Relaxed structures from a DFT study of these cases:
- a Ga dangling bond (backed by three N) with added H near the interface of SiO2 on the polar faces of Al0.25Ga0.75N
- a Ga dangling bond (backed by three N) near the interface of SiO2 on the polar faces of Al0.25Ga0.75N

They can include metastable forms and reference structures, such as a clean host or a free molecule. Learned potentials proposed many of the starting structures, and made any amorphous part.

A periodic cell (Al20Ga59H6N75O73Si33, charge +2), relaxed in HSE06:
266
Lattice="11.4786 0 0 -0.4415 11.4701 0 0.8757 -0.6175 24.9292" pbc="T T T"
N 8.5 7.146 0.494
N 2.309 8.81 0.46
N 4.629 11.038 0.594
N 9.411 4.128 0.696
N 3.304 5.688 0.727
N 0.169 6.417 0.721
N 5.425 7.906 0.692
N 6.244 4.864 0.757
N 1.89 0.383 0.885
N 7.229 1.879 0.882
N 1.043 3.366 0.859
N 10.761 9.532 0.868
N 7.788 10.298 0.875
N 10.375 1.107 0.951
N 4.141 2.666 0.965
Ga 8.034 5.375 1.242
Ga 10.298 7.68 1.231
Ga 4.103 9.275 1.208
Ga 6.793 0.06 1.35
Ga 3.754 0.819 1.308
Ga 11.162 4.667 1.337
Ga 1.933 7.004 1.259
Ga 7.222 8.483 1.293
Al 1.061 10.034 1.278
Ga 9.015 2.367 1.407
Ga 2.796 3.945 1.424
Al 5.027 6.146 1.373
Al 9.494 10.828 1.444
Al 0.6 1.627 1.453
Ga 5.914 3.143 1.505
N 8.042 5.412 3.242
N 10.284 7.687 3.233
N 4.12 9.198 3.223
N 1.109 9.951 3.218
N 6.778 0.06 3.31
N 3.737 0.824 3.292
N 0.636 1.615 3.323
N 11.177 4.653 3.294
N 5.016 6.187 3.283
N 1.985 6.979 3.26
N 7.165 8.45 3.252
N 9.455 10.762 3.334
N 8.978 2.375 3.359
N 5.917 3.171 3.424
N 2.817 3.963 3.367
Ga 0.185 6.44 3.848
Ga 1.962 0.307 3.855
Ga 10.336 1.106 3.909
Ga 4.13 2.621 3.94
Ga 1.043 3.402 3.937
Ga 9.397 4.178 3.917
Al 6.327 4.94 3.911
Al 3.275 5.712 3.898
Ga 8.508 7.183 3.866
Al 5.432 7.957 3.853
Al 2.404 8.723 3.86
Ga 10.793 9.467 3.851
Ga 7.655 10.238 3.888
Ga 4.58 10.989 3.912
Ga 7.217 1.84 3.967
N 1.949 0.319 5.817
N 6.333 4.93 5.817
N 3.248 5.713 5.811
N 0.21 6.399 5.848
N 8.513 7.198 5.832
N 5.43 7.991 5.778
N 2.429 8.701 5.8
N 10.333 1.094 5.86
N 7.203 1.8 5.916
N 4.12 2.61 5.893
N 1.008 3.396 5.88
N 9.447 4.177 5.879
N 10.783 9.474 5.861
N 7.615 10.267 5.862
N 4.602 10.975 5.893
Ga 2.789 3.916 6.443
Al 11.194 4.638 6.431
Al 1.957 6.947 6.394
Ga 10.295 7.648 6.36
Al 4.165 9.219 6.439
Ga 1.118 10.008 6.372
Ga 9.397 10.784 6.364
Al 6.768 0.049 6.477
Ga 3.708 0.807 6.477
Ga 0.628 1.586 6.476
Ga 8.988 2.363 6.455
Ga 5.9 3.145 6.475
Ga 8.079 5.418 6.502
Ga 5.026 6.21 6.476
Ga 7.184 8.468 6.483
N 11.191 4.612 8.329
N 1.97 6.939 8.311
N 9.425 10.746 8.347
N 6.779 0.054 8.387
N 3.664 0.83 8.448
N 0.657 1.531 8.446
N 8.994 2.331 8.393
N 5.864 3.175 8.44
N 2.809 3.872 8.394
N 10.272 7.687 8.359
N 4.196 9.193 8.365
N 1.083 10.056 8.401
N 8.04 5.399 8.474
N 5.082 6.209 8.478
N 7.161 8.436 8.47
Ga 10.777 9.481 8.517
Ga 0.165 6.411 8.829
Al 4.115 2.623 8.936
Ga 2.408 8.739 8.91
Ga 10.324 1.051 8.993
Ga 7.209 1.863 9.007
Ga 1.038 3.349 9.042
Ga 9.417 4.12 8.996
Ga 3.313 5.631 8.993
Ga 7.67 10.233 9.012
Ga 4.572 11.004 9.014
Al 1.955 0.322 9.082
Al 6.313 4.899 9.113
Ga 8.514 7.183 9.102
Al 5.443 7.964 9.136
N 0.239 6.459 10.736
N 4.065 2.669 10.779
N 10.32 0.995 10.907
N 9.432 4.063 10.927
N 2.373 8.688 10.859
N 7.759 10.226 10.934
N 7.256 1.863 10.961
N 0.964 3.297 11.036
N 3.238 5.682 10.982
N 4.549 10.985 11.007
N 1.965 0.309 11.051
N 6.282 4.874 11.071
Al 1.948 6.935 11.059
N 8.573 7.166 11.082
N 5.384 8.041 11.141
Ga 11.175 4.69 11.446
Ga 6.815 0.06 11.503
Ga 3.806 0.946 11.51
Al 9.021 2.308 11.522
Al 0.545 1.495 11.599
Ga 5.81 3.022 11.573
Ga 2.767 3.866 11.645
Ga 8.091 5.309 11.646
Al 3.992 9.296 11.639
Ga 10.378 7.429 11.73
Ga 7.249 8.498 11.711
Ga 9.426 10.77 11.722
Ga 4.981 6.181 11.8
Ga 1.272 9.998 11.805
N 10.867 9.364 12.108
O 10.825 5.896 12.941
O 5.066 1.973 13.043
H 10.771 9.417 13.13
O 2.703 9.736 13.136
O 11.681 0.968 13.228
O 9.277 2.149 13.217
H 2.795 3.821 13.173
O 6.906 -0.166 13.266
O 8.392 5.15 13.419
O 7.652 8.905 13.463
O 4.973 6.115 13.625
O 9.054 11.088 13.792
Si 10.259 1.149 13.985
Si 9.786 5.438 14.14
Si 7.484 10.386 14.072
Si 5.185 2.281 14.657
O 3.236 7.71 14.668
Si 2.99 9.288 14.744
O 6.3 3.472 14.786
O 10.394 4.194 14.932
Si 4.128 6.38 14.973
O 4.361 10.069 14.973
O 9.804 6.752 15.087
O 3.712 2.695 15.171
O 3.01 5.222 15.2
O 10.559 1.626 15.487
O 5.644 1.032 15.553
O 1.181 3.267 15.649
O 6.894 10.461 15.572
Si 2.706 3.766 15.839
O 1.825 9.576 15.818
Si 11.079 3.117 15.925
O 7.633 5.684 15.895
Si 5.364 10.939 15.896
Si 7.04 4.15 16.065
Si 8.766 6.807 16.319
O 5.002 6.599 16.351
O 8.161 3.147 16.642
O 8.506 8.392 16.589
O 10.869 9.661 16.633
O 5.892 4.305 17.191
Si 0.915 9.42 17.182
O 2.952 3.853 17.404
Si 9.427 9.482 17.382
O 4.907 10.617 17.392
O 10.593 3.32 17.457
O 8.609 10.856 17.62
Si 5.54 5.805 17.7
O 9.389 6.27 17.705
O 1.043 7.96 17.907
Si 9.065 3.098 18.003
O 1.367 10.566 18.247
O 6.872 6.351 18.494
O 8.929 1.704 18.777
Si 3.093 4.649 18.785
O 4.347 5.68 18.762
Si 5.397 -0.395 18.945
Si 8.488 0.167 18.947
Si 8.386 5.857 18.919
O 9.848 9.01 18.869
O 8.538 4.247 19.022
O 1.79 5.58 19.012
O 4.478 0.929 19.135
O 6.915 0.063 19.169
Si 1.364 7.117 19.288
Si 1.681 -0.344 19.784
O 3.369 3.46 19.827
O 4.496 9.773 19.816
O 2.088 1.208 19.97
O 2.61 7.87 19.982
Si 3.57 1.883 20.101
Si 9.928 9.921 20.218
O 8.887 6.558 20.269
O 11.555 6.993 20.28
O 8.68 10.929 20.258
O 11.207 10.888 20.261
Si 3.294 9.14 20.713
O 2.183 10.308 20.802
Si 10.155 7.19 21.058
O 9.953 8.775 21.337
O 4.324 1.903 21.525
O 5.806 -0.24 22.093
O 3.643 8.662 22.233
O 10.085 6.481 22.545
Si 5.24 1.161 22.605
O 5.375 4.208 23.221
O 6.14 8.623 23.173
O 11.475 4.281 23.296
O 1.582 7.284 23.256
O 6.425 1.939 23.398
O 10.214 1.901 23.396
O 8.792 4.101 23.408
O 2.768 4.669 23.362
O 7.395 6.236 23.401
O 1.554 0.849 23.539
Si 2.721 8.354 23.55
Ga 6.03 10.364 23.517
O 8.216 -0.584 23.602
O 4.666 6.608 23.56
O 8.714 8.305 23.616
O 4.135 0.624 23.747
Ga 7.026 3.709 23.726
Ga 1.211 5.547 23.683
Si 8.952 6.718 23.679
O 2.017 9.831 23.702
O 10.347 10.316 23.671
Si 10.219 3.446 23.804
Si 4.216 5.062 23.849
Si 6.149 7.219 23.841
Ga 11.284 0.567 23.888
Si 8.87 9.83 24.032
Si 2.728 -0.086 24.052
H 8.066 1.233 24.788
H 1.948 2.728 24.764
H 11.58 9.019 24.778
H 5.124 2.086 24.882

A periodic cell (Al20Ga59H6N75O73Si33, charge +1, net moment 1 μB), relaxed in HSE06:
266
Lattice="11.4786 0 0 -0.4415 11.4701 0 0.8757 -0.6175 24.9292" pbc="T T T"
N 8.504 7.167 0.499
N 2.312 8.827 0.466
N 4.634 11.055 0.608
N 9.415 4.148 0.706
N 3.304 5.707 0.741
N 0.173 6.435 0.731
N 5.431 7.924 0.707
N 6.249 4.883 0.764
N 1.895 0.404 0.887
N 7.235 1.894 0.889
N 1.044 3.384 0.871
N 10.768 9.553 0.865
N 7.795 10.312 0.871
N 10.382 1.123 0.952
N 4.145 2.683 0.97
Ga 10.304 7.702 1.245
Ga 4.104 9.291 1.228
Ga 3.758 0.837 1.327
Ga 8.039 5.399 1.26
Ga 1.933 7.025 1.283
Ga 7.231 8.501 1.317
Al 1.066 10.054 1.292
Ga 6.804 0.074 1.365
Ga 9.024 2.384 1.42
Ga 2.799 3.963 1.438
Ga 11.166 4.689 1.357
Al 5.03 6.164 1.389
Al 0.604 1.644 1.47
Ga 5.92 3.16 1.512
Al 9.499 10.845 1.452
N 10.289 7.712 3.231
N 4.122 9.217 3.236
N 1.117 9.973 3.216
N 6.79 0.075 3.318
N 3.742 0.844 3.302
N 0.641 1.634 3.336
N 11.183 4.684 3.306
N 8.05 5.443 3.255
N 5.02 6.211 3.293
N 1.984 7.005 3.275
N 7.177 8.473 3.271
N 9.46 10.783 3.329
N 8.989 2.396 3.367
N 5.924 3.195 3.426
N 2.821 3.989 3.374
Ga 1.965 0.318 3.879
Ga 10.34 1.113 3.933
Ga 4.135 2.646 3.947
Ga 1.044 3.427 3.949
Ga 9.403 4.202 3.929
Al 6.335 4.967 3.922
Al 3.275 5.742 3.913
Ga 0.178 6.475 3.886
Ga 8.529 7.213 3.902
Al 5.441 7.98 3.871
Al 2.401 8.751 3.89
Ga 10.799 9.49 3.871
Ga 7.676 10.261 3.923
Ga 4.59 11.009 3.923
Ga 7.224 1.86 3.971
N 1.956 0.331 5.83
N 6.342 4.963 5.822
N 3.248 5.748 5.821
N 5.441 8.018 5.789
N 2.424 8.732 5.824
N 10.795 9.502 5.83
N 10.338 1.101 5.874
N 7.206 1.823 5.909
N 4.128 2.639 5.89
N 1.01 3.433 5.885
N 9.453 4.204 5.882
N 0.2 6.445 5.875
N 8.545 7.236 5.864
N 7.645 10.293 5.89
N 4.617 10.997 5.894
Ga 8.995 2.383 6.445
Ga 2.796 3.949 6.445
Al 11.196 4.681 6.447
Al 1.948 6.977 6.422
Al 4.166 9.244 6.449
Al 6.785 0.071 6.484
Ga 3.718 0.83 6.471
Ga 0.635 1.61 6.468
Ga 5.912 3.173 6.474
Ga 8.093 5.455 6.513
Ga 5.029 6.24 6.488
Ga 10.318 7.739 6.472
Ga 7.2 8.492 6.508
Ga 1.078 10.026 6.453
Ga 9.45 10.771 6.45
N 11.191 4.645 8.339
N 1.955 6.96 8.337
N 6.788 0.083 8.388
N 3.697 0.872 8.429
N 0.671 1.566 8.423
N 8.987 2.365 8.369
N 5.88 3.208 8.431
N 2.824 3.908 8.388
N 10.3 7.771 8.448
N 4.21 9.217 8.37
N 1.094 10.092 8.43
N 9.466 10.758 8.399
N 8.045 5.433 8.475
N 5.08 6.239 8.484
N 7.176 8.456 8.491
Al 4.132 2.661 8.923
Ga 0.144 6.445 8.899
Ga 2.412 8.766 8.909
Al 1.988 0.369 9.049
Ga 10.327 1.099 8.962
Ga 7.218 1.89 9.006
Ga 1.054 3.375 9.015
Ga 9.411 4.144 8.986
Ga 3.306 5.67 9.007
Ga 7.689 10.262 9.005
Ga 4.582 11.03 9.013
Al 6.317 4.931 9.106
Ga 8.546 7.207 9.139
Al 5.455 7.991 9.147
Ga 10.813 9.546 9.067
N 4.091 2.717 10.76
N 0.232 6.381 10.816
N 10.31 1.15 10.868
N 9.408 4.081 10.909
N 2.393 8.692 10.856
N 7.734 10.256 10.932
N 2.041 0.42 11.007
N 7.253 1.887 10.966
N 1.012 3.283 10.994
N 3.234 5.714 10.992
N 4.548 11.008 11.006
N 6.258 4.886 11.062
Al 1.92 6.949 11.105
N 8.531 7.116 11.117
N 5.39 8.06 11.148
N 10.938 9.826 11.101
Ga 11.191 4.582 11.422
Ga 6.805 0.078 11.5
Ga 3.839 1.004 11.511
Al 9.01 2.356 11.533
Al 0.567 1.52 11.556
Ga 5.811 3.047 11.556
Ga 2.781 3.892 11.627
Ga 8.049 5.286 11.643
H 10.718 8.954 11.599
Al 3.999 9.313 11.635
Ga 1.321 10.112 11.636
Ga 9.408 10.915 11.576
Ga 7.268 8.506 11.715
Ga 4.974 6.206 11.795
Ga 10.317 7.122 11.995
O 5.031 1.962 13.027
O 10.874 5.532 13.035
O 2.679 9.764 13.116
O 11.709 0.967 13.18
O 9.31 2.147 13.226
H 2.784 3.817 13.156
O 6.926 -0.105 13.271
O 8.355 5.044 13.416
O 7.576 8.907 13.476
O 4.959 6.078 13.624
O 9.076 11.064 13.716
Si 10.29 1.105 13.95
Si 7.494 10.405 14.042
Si 9.74 5.244 14.183
Si 5.139 2.245 14.644
O 3.206 7.685 14.622
Si 2.975 9.271 14.699
O 6.277 3.411 14.803
O 4.38 9.997 14.941
Si 4.098 6.359 14.955
O 3.666 2.676 15.146
O 10.228 4.052 15.105
O 9.791 6.621 15.052
O 2.972 5.208 15.197
O 5.564 0.986 15.54
O 10.594 1.502 15.48
O 6.907 10.485 15.555
O 1.131 3.251 15.67
Si 2.666 3.746 15.823
O 1.842 9.553 15.814
O 7.616 5.612 15.905
Si 5.356 10.897 15.864
Si 11.049 2.99 15.986
Si 7.014 4.083 16.085
O 4.974 6.57 16.34
Si 8.772 6.733 16.295
O 8.532 8.326 16.557
O 10.874 9.631 16.637
O 8.109 3.068 16.696
O 5.855 4.267 17.195
Si 0.925 9.391 17.166
O 2.939 3.82 17.386
Si 9.429 9.426 17.367
O 4.893 10.565 17.362
O 10.572 3.144 17.528
O 8.599 10.794 17.628
Si 5.52 5.776 17.686
O 9.381 6.206 17.695
O 1.047 7.932 17.904
Si 9.024 3.015 18.047
O 1.381 10.537 18.234
O 6.86 6.307 18.485
O 8.851 1.635 18.837
Si 3.082 4.614 18.766
O 4.328 5.656 18.752
Si 5.365 -0.453 18.916
Si 8.375 5.811 18.912
O 9.837 8.948 18.858
Si 8.456 0.084 18.959
O 8.529 4.201 19.042
O 1.773 5.538 18.991
O 4.467 0.887 19.107
O 6.886 -0.041 19.173
Si 1.352 7.074 19.277
Si 1.668 -0.379 19.768
O 3.361 3.421 19.803
O 4.447 9.73 19.796
O 2.091 1.166 19.972
O 2.591 7.812 19.996
Si 3.572 1.846 20.081
Si 9.924 9.871 20.199
O 11.18 10.869 20.209
O 8.875 6.524 20.258
O 11.54 6.932 20.265
O 8.653 10.847 20.267
Si 3.262 9.096 20.713
O 2.137 10.251 20.798
Si 10.148 7.148 21.05
O 9.982 8.737 21.326
O 4.346 1.886 21.493
O 5.799 -0.251 22.107
O 3.635 8.641 22.231
O 10.07 6.464 22.544
Si 5.249 1.163 22.6
O 5.369 4.206 23.242
O 6.141 8.635 23.188
O 11.478 4.298 23.305
O 1.569 7.306 23.273
O 6.438 1.946 23.378
O 10.223 1.919 23.403
O 8.792 4.105 23.413
O 2.77 4.694 23.368
O 7.397 6.252 23.415
O 1.558 0.863 23.534
Ga 6.033 10.376 23.54
O 8.219 -0.571 23.604
O 4.677 6.615 23.571
O 8.729 8.321 23.602
Si 2.72 8.367 23.562
O 4.135 0.661 23.744
Ga 7.028 3.716 23.737
Ga 1.212 5.565 23.703
Si 8.954 6.735 23.688
O 2.041 9.855 23.695
O 10.348 10.337 23.657
Si 10.222 3.462 23.817
Ga 11.29 0.583 23.897
Si 4.218 5.076 23.867
Si 6.154 7.234 23.86
Si 8.876 9.845 24.032
Si 2.735 -0.063 24.057
H 8.076 1.245 24.794
H 1.947 2.748 24.777
H 11.588 9.036 24.775
H 5.115 2.099 24.886

A periodic cell (Al20Ga59H6N75O73Si33, charge +1, net moment 1 μB), relaxed in HSE06:
266
Lattice="11.4786 0 0 -0.4415 11.4701 0 0.8757 -0.6175 24.9292" pbc="T T T"
N 2.302 8.815 0.449
N 8.492 7.153 0.486
N 4.62 11.042 0.59
N 9.405 4.136 0.686
N 3.296 5.693 0.721
N 0.164 6.421 0.709
N 5.418 7.909 0.687
N 6.238 4.869 0.751
N 10.753 9.537 0.849
N 1.88 0.39 0.874
N 10.369 1.116 0.937
N 7.221 1.884 0.875
N 1.036 3.371 0.854
N 7.777 10.304 0.86
N 4.133 2.67 0.961
Ga 8.028 5.383 1.243
Ga 10.292 7.684 1.224
Ga 4.093 9.278 1.21
Ga 6.785 0.065 1.349
Ga 3.743 0.823 1.312
Ga 11.155 4.674 1.337
Ga 1.924 7.009 1.262
Ga 7.215 8.488 1.294
Al 1.053 10.039 1.271
Ga 9.008 2.373 1.403
Ga 2.789 3.949 1.425
Al 5.019 6.15 1.373
Al 9.485 10.834 1.429
Al 0.593 1.632 1.453
Ga 5.906 3.147 1.504
N 8.034 5.416 3.237
N 10.275 7.686 3.21
N 7.157 8.451 3.245
N 4.109 9.199 3.218
N 1.105 9.953 3.196
N 6.768 0.062 3.302
N 3.726 0.825 3.288
N 0.63 1.617 3.317
N 8.97 2.38 3.349
N 11.17 4.659 3.288
N 5.008 6.188 3.279
N 1.975 6.981 3.256
N 9.443 10.768 3.308
N 5.907 3.175 3.419
N 2.809 3.967 3.364
Ga 10.783 9.47 3.833
Ga 1.95 0.3 3.861
Ga 10.327 1.103 3.906
Ga 4.12 2.621 3.944
Ga 1.033 3.406 3.938
Ga 9.39 4.181 3.918
Al 6.321 4.943 3.914
Al 3.265 5.716 3.902
Ga 0.17 6.448 3.86
Ga 8.508 7.188 3.871
Al 5.423 7.959 3.853
Al 2.388 8.728 3.867
Ga 7.651 10.241 3.886
Ga 4.57 10.99 3.912
Ga 7.209 1.843 3.962
N 1.937 0.307 5.814
N 10.326 1.091 5.846
N 6.33 4.93 5.817
N 3.239 5.712 5.812
N 8.516 7.201 5.828
N 5.418 7.989 5.772
N 2.41 8.703 5.8
N 10.772 9.475 5.789
N 7.609 10.265 5.847
N 7.194 1.8 5.904
N 4.112 2.605 5.893
N 0.999 3.403 5.876
N 9.441 4.179 5.873
N 0.196 6.41 5.851
N 4.593 10.972 5.886
Ga 8.983 2.36 6.445
Ga 2.781 3.914 6.448
Al 11.185 4.647 6.437
Al 1.944 6.949 6.402
Ga 10.295 7.697 6.398
Al 4.147 9.217 6.439
Ga 1.06 9.996 6.408
Ga 9.415 10.758 6.367
Al 6.762 0.046 6.466
Ga 3.692 0.797 6.481
Ga 0.622 1.584 6.465
Ga 5.894 3.143 6.478
Ga 8.08 5.425 6.508
Ga 5.019 6.21 6.479
Ga 7.179 8.464 6.474
N 11.186 4.61 8.333
N 1.962 6.931 8.318
N 9.399 10.758 8.296
N 6.761 0.055 8.369
N 0.658 1.533 8.425
N 8.981 2.34 8.376
N 5.859 3.169 8.441
N 2.806 3.864 8.398
N 10.266 7.71 8.356
N 4.187 9.185 8.363
N 1.056 10.049 8.383
N 3.657 0.822 8.453
N 8.038 5.397 8.478
N 5.077 6.201 8.477
N 7.151 8.422 8.454
Ga 0.14 6.425 8.83
Ga 10.317 1.054 8.943
Al 4.11 2.614 8.94
Ga 2.382 8.75 8.901
Ga 10.734 9.509 8.904
Ga 7.208 1.854 9.007
Ga 1.032 3.341 9.047
Ga 9.411 4.114 9.005
Ga 3.307 5.625 8.993
Ga 7.655 10.229 8.966
Ga 4.571 10.993 9.014
Al 1.936 0.297 9.069
Al 6.313 4.893 9.116
Ga 8.526 7.187 9.104
Al 5.44 7.958 9.134
N 0.231 6.445 10.739
N 4.069 2.648 10.787
N 2.366 8.678 10.85
N 10.34 0.977 10.858
N 9.433 4.029 10.938
N 7.765 10.198 10.892
N 1.96 0.279 11.044
N 7.267 1.842 10.956
N 0.966 3.274 11.044
N 3.238 5.668 10.984
Al 1.944 6.923 11.034
N 4.569 10.967 11.014
N 6.286 4.858 11.073
N 8.582 7.15 11.091
N 5.388 8.03 11.136
Ga 9.586 10.605 11.34
Ga 11.176 4.673 11.445
Ga 6.855 0.038 11.523
Ga 3.793 0.909 11.465
Al 9.037 2.253 11.535
Al 0.539 1.46 11.611
Ga 5.822 3.001 11.58
Ga 2.767 3.849 11.648
Ga 8.099 5.292 11.649
Al 3.987 9.279 11.627
Ga 7.263 8.494 11.724
Ga 4.987 6.175 11.795
Ga 10.389 7.43 11.758
Ga 1.247 9.966 11.822
N 10.883 9.321 12.242
O 10.84 5.873 12.947
O 5.112 1.994 13.062
O 2.697 9.695 13.128
O 11.677 0.885 13.222
O 9.301 2.06 13.221
H 2.799 3.813 13.178
H 10.712 9.454 13.246
O 6.982 -0.156 13.284
O 8.4 5.14 13.427
O 7.653 8.899 13.47
O 4.992 6.139 13.625
Si 10.264 1.051 14.022
Si 9.797 5.428 14.142
Si 7.535 10.38 14.117
O 9.069 11.042 14.085
Si 5.222 2.297 14.666
O 3.289 7.739 14.73
Si 2.984 9.306 14.741
O 6.319 3.503 14.806
O 10.399 4.191 14.944
Si 4.165 6.394 14.984
O 4.299 10.171 14.957
O 9.821 6.747 15.085
O 3.745 2.702 15.184
O 3.045 5.237 15.203
O 10.624 1.628 15.488
O 5.699 1.064 15.579
O 1.21 3.299 15.646
O 6.84 10.394 15.587
Si 2.738 3.78 15.835
O 1.808 9.576 15.809
Si 11.11 3.114 15.916
O 7.652 5.688 15.916
Si 5.353 10.957 15.894
Si 7.068 4.154 16.085
Si 8.788 6.813 16.318
O 5.043 6.587 16.366
O 8.192 3.149 16.648
O 8.514 8.394 16.583
O 10.868 9.676 16.639
O 5.932 4.298 17.229
Si 0.913 9.431 17.176
O 2.98 3.867 17.404
Si 9.422 9.495 17.371
O 4.873 10.632 17.389
O 10.629 3.318 17.457
O 8.601 10.866 17.613
Si 5.569 5.801 17.718
O 9.413 6.287 17.71
O 1.042 7.973 17.91
Si 9.102 3.1 18.002
O 1.372 10.576 18.243
O 6.896 6.353 18.517
O 8.948 1.71 18.784
Si 3.107 4.662 18.784
O 4.369 5.685 18.776
Si 5.39 -0.377 18.935
Si 8.486 0.177 18.939
Si 8.414 5.861 18.921
O 9.835 9.019 18.862
O 8.58 4.252 19.023
O 1.804 5.596 19.004
O 4.475 0.949 19.135
O 6.91 0.083 19.153
Si 1.374 7.13 19.284
Si 1.677 -0.334 19.777
O 3.36 3.473 19.833
O 4.496 9.795 19.819
O 2.084 1.217 19.969
O 2.622 7.883 19.974
Si 3.564 1.896 20.1
Si 9.923 9.929 20.207
O 11.2 10.901 20.246
O 8.908 6.56 20.275
O 11.571 7.002 20.287
O 8.669 10.932 20.253
Si 3.295 9.155 20.711
O 2.174 10.315 20.798
Si 10.17 7.2 21.063
O 9.965 8.786 21.33
O 4.321 1.913 21.523
O 5.797 -0.236 22.093
O 3.642 8.672 22.229
O 10.093 6.495 22.55
Si 5.235 1.167 22.603
O 5.37 4.212 23.218
O 1.581 7.289 23.242
O 6.135 8.628 23.17
O 11.469 4.288 23.285
O 6.422 1.945 23.391
O 10.211 1.911 23.383
O 8.786 4.105 23.395
O 2.764 4.676 23.351
O 7.392 6.244 23.394
O 1.548 0.853 23.519
Si 2.717 8.361 23.545
Ga 6.018 10.369 23.521
O 8.205 -0.577 23.587
O 4.664 6.61 23.55
O 8.71 8.315 23.597
O 4.126 0.636 23.74
Ga 7.021 3.715 23.727
Ga 1.207 5.553 23.679
Si 8.948 6.729 23.675
O 2.013 9.838 23.689
O 10.335 10.329 23.658
Si 10.213 3.454 23.797
Si 4.211 5.067 23.846
Si 6.144 7.224 23.838
Ga 11.279 0.577 23.882
Si 2.72 -0.079 24.044
Si 8.859 9.84 24.021
H 8.056 1.238 24.781
H 1.942 2.735 24.76
H 11.574 9.021 24.76
H 5.112 2.089 24.878
